Relaxed crystal structures

YMo2SbO9 (C2/c), relaxed in r2SCAN:
{"group": "C2/c", "cell": {"a": 12.914, "b": 14.119, "c": 10.712, "beta": 123.86}, "sites": [["Y", "4e", 0, 0.1258, 0.25], ["Y", "4e", 0, 0.6714, 0.25], ["Mo", "8f", 0.1533, 0.1067, 0.0267], ["Mo", "8f", 0.2464, 0.1879, 0.6957], ["Sb", "8f", 0.135, 0.4822, 0.5343], ["O", "8f", 0.0182, 0.4416, 0.6011], ["O", "8f", 0.0806, 0.0147, 0.899], ["O", "8f", 0.0831, 0.2141, 0.9341], ["O", "8f", 0.1176, 0.263, 0.2729], ["O", "8f", 0.1343, 0.0883, 0.176], ["O", "8f", 0.1402, 0.1648, 0.5046], ["O", "8f", 0.1791, 0.269, 0.7549], ["O", "8f", 0.1876, 0.4085, 0.9231], ["O", "8f", 0.2133, 0.4232, 0.2013]]}

Y2GaSbO7 (Imma), relaxed in r2SCAN:
{"group": "Imma", "cell": {"a": 7.274, "b": 7.149, "c": 10.174}, "sites": [["Ga", "4a", 0, 0, 0], ["Sb", "4c", 0.25, 0.25, 0.25], ["Y", "4b", 0, 0, 0.5], ["Y", "4d", 0.25, 0.25, 0.75], ["O", "4e", 0, 0.25, 0.917], ["O", "4e", 0, 0.25, 0.3306], ["O", "4e", 0, 0.25, 0.6237], ["O", "16j", 0.2109, 0.0454, 0.1243]]}

Y2InSbO7 (Imma), relaxed in r2SCAN:
{"group": "Imma", "cell": {"a": 7.468, "b": 7.28, "c": 10.408}, "sites": [["In", "4a", 0, 0, 0], ["Sb", "4c", 0.25, 0.25, 0.25], ["Y", "4b", 0, 0, 0.5], ["Y", "4d", 0.25, 0.25, 0.75], ["O", "4e", 0, 0.25, 0.8936], ["O", "4e", 0, 0.25, 0.3158], ["O", "4e", 0, 0.25, 0.6202], ["O", "16j", 0.2271, 0.0489, 0.1248]]}

YBiGaSbO7 (Imma), relaxed in r2SCAN:
{"group": "Imma", "cell": {"a": 7.317, "b": 7.275, "c": 10.278}, "sites": [["Ga", "4a", 0, 0, 0], ["Sb", "4c", 0.25, 0.25, 0.25], ["Y", "4b", 0, 0, 0.5], ["Bi", "4d", 0.25, 0.25, 0.75], ["O", "4e", 0, 0.25, 0.9212], ["O", "4e", 0, 0.25, 0.3279], ["O", "4e", 0, 0.25, 0.6144], ["O", "16j", 0.2106, 0.0513, 0.1221]]}

YBiGaSbO7 (Ima2), relaxed in r2SCAN:
{"group": "Ima2", "cell": {"a": 7.28, "b": 10.39, "c": 7.336}, "sites": [["Y", "4a", 0, 0, 0], ["Bi", "4b", 0.25, 0.2193, 0.3041], ["Ga", "4a", 0, 0, 0.5258], ["Sb", "4b", 0.25, 0.7491, 0.2697], ["O", "4b", 0.25, 0.0689, 0.5083], ["O", "4b", 0.25, 0.1111, 0.0423], ["O", "4b", 0.25, 0.672, 0.5213], ["O", "8c", 0.0497, 0.6256, 0.8164], ["O", "8c", 0.0553, 0.6194, 0.2311]]}

YCdSnSbO7 (Imma), relaxed in r2SCAN:
{"group": "Imma", "cell": {"a": 7.416, "b": 7.221, "c": 10.377}, "sites": [["Sn", "4a", 0, 0, 0], ["Sb", "4c", 0.25, 0.25, 0.25], ["Cd", "4b", 0, 0, 0.5], ["Y", "4d", 0.25, 0.25, 0.75], ["O", "4e", 0, 0.25, 0.9105], ["O", "4e", 0, 0.25, 0.3202], ["O", "4e", 0, 0.25, 0.6258], ["O", "16j", 0.2041, 0.0462, 0.129]]}

YIn2SbO7 (Imma), relaxed in r2SCAN:
{"group": "Imma", "cell": {"a": 7.446, "b": 7.187, "c": 10.344}, "sites": [["In", "4a", 0, 0, 0], ["Sb", "4c", 0.25, 0.25, 0.25], ["In", "4b", 0, 0, 0.5], ["Y", "4d", 0.25, 0.25, 0.75], ["O", "4e", 0, 0.25, 0.8886], ["O", "4e", 0, 0.25, 0.2972], ["O", "4e", 0, 0.25, 0.6069], ["O", "16j", 0.2352, 0.0465, 0.1225]]}

LuYGaSbO7 (Imma), relaxed in r2SCAN:
{"group": "Imma", "cell": {"a": 7.243, "b": 7.118, "c": 10.112}, "sites": [["Ga", "4a", 0, 0, 0], ["Sb", "4c", 0.25, 0.25, 0.25], ["Lu", "4b", 0, 0, 0.5], ["Y", "4d", 0.25, 0.25, 0.75], ["O", "4e", 0, 0.25, 0.9159], ["O", "4e", 0, 0.25, 0.3315], ["O", "4e", 0, 0.25, 0.6202], ["O", "16j", 0.213, 0.045, 0.1232]]}

Y3In3Sb2O14 (C2/m), relaxed in r2SCAN:
{"group": "C2/m", "cell": {"a": 12.53, "b": 7.444, "c": 7.247, "beta": 124.03}, "sites": [["In", "2a", 0, 0, 0], ["In", "2c", 0, 0, 0.5], ["In", "2d", 0, 0.5, 0.5], ["Y", "2b", 0, 0.5, 0], ["Sb", "4e", 0.25, 0.25, 0], ["Y", "4f", 0.25, 0.25, 0.5], ["O", "4i", 0.8906, 0, 0.635], ["O", "4i", 0.3012, 0, 0.0141], ["O", "4i", 0.6138, 0, 0.3701], ["O", "8j", 0.1258, 0.223, 0.0829], ["O", "8j", 0.1204, 0.2426, 0.6752]]}

YScGaSbO7 (Imma), relaxed in r2SCAN:
{"group": "Imma", "cell": {"a": 7.198, "b": 7.031, "c": 10.004}, "sites": [["Ga", "4a", 0, 0, 0], ["Sb", "4c", 0.25, 0.25, 0.25], ["Sc", "4b", 0, 0, 0.5], ["Y", "4d", 0.25, 0.25, 0.75], ["O", "4e", 0, 0.25, 0.9132], ["O", "4e", 0, 0.25, 0.3308], ["O", "4e", 0, 0.25, 0.6097], ["O", "16j", 0.2166, 0.0435, 0.1216]]}

YScGaSbO7 (Ima2), relaxed in r2SCAN:
{"group": "Ima2", "cell": {"a": 7.019, "b": 10.021, "c": 7.251}, "sites": [["Y", "4b", 0.25, 0.2409, 0], ["Sc", "4a", 0, 0, 0.2863], ["Ga", "4a", 0, 0, 0.7525], ["Sb", "4b", 0.25, 0.7471, 0.4991], ["O", "4b", 0.25, 0.086, 0.7481], ["O", "4b", 0.25, 0.1102, 0.2594], ["O", "4b", 0.25, 0.6685, 0.75], ["O", "8c", 0.0413, 0.6248, 0.4591], ["O", "8c", 0.0461, 0.6205, 0.0337]]}

LuY2ScGa2Sb2O14 (C2/m), relaxed in r2SCAN:
{"group": "C2/m", "cell": {"a": 12.274, "b": 7.223, "c": 7.073, "beta": 124.98}, "sites": [["Ga", "2a", 0, 0, 0], ["Ga", "2c", 0, 0, 0.5], ["Sc", "2d", 0, 0.5, 0.5], ["Lu", "2b", 0, 0.5, 0], ["Sb", "4e", 0.25, 0.25, 0], ["Y", "4f", 0.25, 0.25, 0.5], ["O", "4i", 0.9144, 0, 0.6644], ["O", "4i", 0.3312, 0, 0.0822], ["O", "4i", 0.6148, 0, 0.3751], ["O", "8j", 0.123, 0.2146, 0.08], ["O", "8j", 0.122, 0.2144, 0.6676]]}

LuYInSbO7 (Imma), relaxed in r2SCAN:
{"group": "Imma", "cell": {"a": 7.444, "b": 7.25, "c": 10.34}, "sites": [["In", "4a", 0, 0, 0], ["Sb", "4c", 0.25, 0.25, 0.25], ["Lu", "4b", 0, 0, 0.5], ["Y", "4d", 0.25, 0.25, 0.75], ["O", "4e", 0, 0.25, 0.8924], ["O", "4e", 0, 0.25, 0.3142], ["O", "4e", 0, 0.25, 0.6162], ["O", "16j", 0.2303, 0.0484, 0.1235]]}

LuYGaSbO7 (P4122), relaxed in r2SCAN:
{"group": "P4_122", "cell": {"a": 7.172, "c": 10.133}, "sites": [["Ga", "4a", 0, 0.2395, 0], ["Sb", "4b", 0.5, 0.2418, 0], ["Y", "4a", 0, 0.7641, 0], ["Lu", "4b", 0.5, 0.7629, 0], ["O", "4c", 0.2552, 0.2552, 0.375], ["O", "4c", 0.9618, 0.9618, 0.375], ["O", "4c", 0.5464, 0.5464, 0.375], ["O", "8d", 0.7474, 0.2542, 0.9168], ["O", "8d", 0.9635, 0.4515, 0.1264]]}

LuYGaSbO7 (C2/c), relaxed in r2SCAN:
{"group": "C2/c", "cell": {"a": 12.771, "b": 7.411, "c": 11.44, "beta": 100.97}, "sites": [["Y", "8f", 0.3775, 0.1297, 0.4985], ["Lu", "8f", 0.1131, 0.1256, 0.9711], ["Sb", "8f", 0.2493, 0.1166, 0.7477], ["Ga", "4e", 0.5, 0.0349, 0.25], ["Ga", "4e", 0, 0.1257, 0.25], ["O", "8f", 0.3013, 0.1331, 0.2864], ["O", "8f", 0.4779, 0.113, 0.0972], ["O", "8f", 0.2137, 0.0939, 0.5709], ["O", "8f", 0.3965, 0.1583, 0.718], ["O", "8f", 0.7064, 0.1562, 0.5813], ["O", "8f", 1.0116, 0.1369, 0.4217], ["O", "8f", 0.1089, 0.0604, 0.7788]]}
